Relaxed structures from a DFT study of the aqueous cleavage of the Zr-O bond of ZrF3-OZr(OH)3 (a cluster model of ZrO2) by HF; 3 further explicit waters

They can include metastable forms and fragments. Learned potentials proposed many of the starting structures.

The reactants' complex (4 F, 10 H, 7 O and 2 Zr atoms, singlet), relaxed in B3LYP-D4 in a continuum of water:
23
pbc="F F F"
O 0.868 -0.56 2.889
Zr -0.688 -0.51 1.153
O -1.362 -2.315 1.647
O 0.68 1.299 0.624
O -1.585 -0.226 -0.62
Zr -1.473 0.906 -2.171
F -1.848 -0.128 -3.83
F -3.239 1.807 -2.256
F -0.599 2.586 -1.494
F 2.369 0.225 -1.016
O 0.634 0.464 -2.805
O 1.051 -1.579 0.151
O -1.761 0.627 2.351
H 0.951 0.243 3.43
H -1.15 -3.191 1.297
H 0.215 1.968 0.082
H 1.445 1.014 0.047
H 1.69 -0.967 -0.339
H 1.776 -0.836 2.682
H 0.773 -0.236 -3.462
H 1.579 -2.213 0.66
H -1.704 1.245 3.09
H 1.377 0.38 -2.109

The products' complex (4 F, 10 H, 7 O and 2 Zr atoms, singlet), relaxed in B3LYP-D4 in a continuum of water:
23
pbc="F F F"
O 0.273 -1.596 -0.415
Zr 1.007 -0.73 1.546
O -0.142 -1.831 2.751
O 1.696 0.874 0.085
O -0.92 0.482 1.326
Zr -1.513 1.34 -2.335
F 0.526 1.394 -2.199
F -3.479 1.644 -2.391
F -1.476 2.301 -0.57
F -1.344 1.975 -4.196
O -1.538 -0.638 -2.073
O 1.872 0.46 2.893
O 2.512 -2.019 1.284
H 0.91 -2.064 -0.976
H -1.016 -1.637 3.117
H 1.266 1.056 -0.79
H 1.98 1.73 0.443
H -2.339 -1.181 -2.14
H -0.436 -1.228 -1.022
H -1.775 0.062 1.513
H 2.474 1.208 2.783
H 2.549 -2.792 0.704
H -1.086 1.189 0.661

An intermediate (4 F, 10 H, 7 O and 2 Zr atoms, singlet), relaxed in B3LYP-D4 in a continuum of water:
23
pbc="F F F"
O 2.239 -0.267 2.572
Zr 0.299 0.563 1.57
O -0.85 -0.03 3.079
O 1.855 0.643 -0.116
O -1.006 0.947 0.138
Zr -1.475 0.371 -1.684
F -3.419 -0.02 -1.374
F -1.913 2.113 -2.573
F 0.481 0.554 -2.335
F -1.047 -1.621 -1.393
O -1.845 -0.448 -3.877
O 0.337 -1.656 0.861
O 0.804 2.358 2.254
H 2.363 -1.23 2.604
H -1.379 -0.819 3.254
H 1.463 0.595 -1.027
H 2.628 0.057 -0.101
H -0.002 -2.312 1.49
H 2.44 0.061 3.464
H -1.465 -1.301 -4.142
H -0.171 -1.782 0.019
H 1.377 3.073 1.948
H -1.713 0.149 -4.632

An intermediate (4 F, 10 H, 7 O and 2 Zr atoms, singlet), relaxed in B3LYP-D4 in a continuum of water:
23
pbc="F F F"
O -1.339 2.479 0.478
Zr -1.321 0.372 -0.548
O -1.44 1.304 -2.3
O -0.97 -0.25 1.65
O 0.828 0.717 -0.347
Zr 2.584 -0.411 0.215
F 3.482 1.051 1.202
F 3.944 -1.816 0.58
F 3.408 0.108 -1.526
F 1.531 -0.94 1.891
O 1.5 -2.086 -0.827
O -3.232 0.285 -0.018
O -0.993 -1.53 -1.195
H -1.988 2.614 1.187
H -1.73 2.188 -2.563
H -0.053 -0.562 1.858
H -1.584 -0.903 2.02
H 1.07 1.526 -0.828
H -0.493 2.807 0.826
H 0.505 -1.951 -0.994
H -3.742 0.27 0.802
H -1.596 -2.268 -1.025
H 1.63 -3.003 -0.539
